Relaxed structures: P-3m1 CaMg2Sb2(0001) on R-3c Al2O3(0001)

1 cell of CaMg2Sb2(0001) on 1 of Al2O3(0001), with [1-210] along [1-210]; the film is strained by +2.1% and +2.1% in the plane and −1.2% along its normal. The learned potential PET-MAD placed the film on the substrate, for up to three pairs of terminations. DFT then relaxed up to 6 Å on each side of the interface, with the rest of the substrate held and the rest of the film rigid, and the same atoms of each slab alone.

The interface (16 Al, 3 Ca, 6 Mg, 24 O and 6 Sb atoms), relaxed in r2SCAN+rVV10:
55
Lattice="4.7491 0 0 -2.3745 4.1128 0 0 0 50.4" pbc="T T F"
Al 0.001 2.742 6.516
O 3.249 0.062 6.709
O 0.804 1.268 6.709
O 3.071 2.781 6.709
Al 2.375 1.37 7.592
Al 0 0 7.855
O 1.637 0.089 8.856
O 3.853 1.371 8.857
O 1.634 2.649 8.855
Al 0 2.741 9.731
Al 2.374 1.371 10.187
O 0.727 1.482 11.033
O -1.454 2.742 11.033
O 0.727 4.001 11.033
Al 0 0 11.871
Al 0 2.742 12.354
O 1.454 0 13.192
O -0.727 1.26 13.192
O 1.647 2.853 13.192
Al 2.374 1.371 14.03
Al 0 0 14.512
O 3.102 0.111 15.351
O 0.92 1.371 15.351
O 3.102 2.631 15.351
Al 0 2.742 16.189
Al 2.374 1.371 16.671
O -0.727 1.482 17.509
O 1.454 2.742 17.509
O -0.727 4.001 17.509
Al 0 0 18.347
Al 0 2.742 18.825
O 3.284 0.001 19.679
O 0.732 1.268 19.679
O 3.106 2.844 19.679
Al 2.374 1.371 20.588
Al 4.749 0 20.964
O 1.601 0.119 21.839
O 3.844 1.327 21.84
O 1.677 2.666 21.839
Al 0 2.742 22.382
Mg 2.374 1.372 23.511
Sb 0.004 2.744 24.946
Ca 0.001 0.001 26.65
Sb 2.376 1.371 28.482
Mg 0.001 2.742 29.378
Mg 2.376 1.371 31.38
Sb 0.001 2.742 32.273
Ca 0.001 0 34.102
Sb 2.376 1.371 35.93
Mg 0.001 2.742 36.824
Mg 2.376 1.371 38.825
Sb 0.001 2.742 39.719
Ca 0.001 0.005 41.502
Sb 2.372 1.372 43.428
Mg -0.004 2.742 43.963

The strained slab of P-3m1 CaMg2Sb2(0001) alone (3 Ca, 6 Mg and 6 Sb atoms), relaxed in r2SCAN+rVV10:
15
Lattice="4.7491 0 0 -2.3745 4.1128 0 0 0 33.6" pbc="T T F"
Mg 2.368 1.38 6.942
Sb -0.005 2.752 7.468
Ca 2.372 4.109 9.397
Sb 2.369 1.368 11.184
Mg -0.006 2.74 12.073
Mg 2.369 1.369 14.075
Sb -0.006 2.739 14.969
Ca 2.369 4.11 16.798
Sb 2.369 1.369 18.626
Mg -0.006 2.74 19.519
Mg 2.369 1.369 21.521
Sb -0.006 2.739 22.415
Ca 4.743 0.002 24.198
Sb 2.365 1.369 26.124
Mg -0.011 2.74 26.658
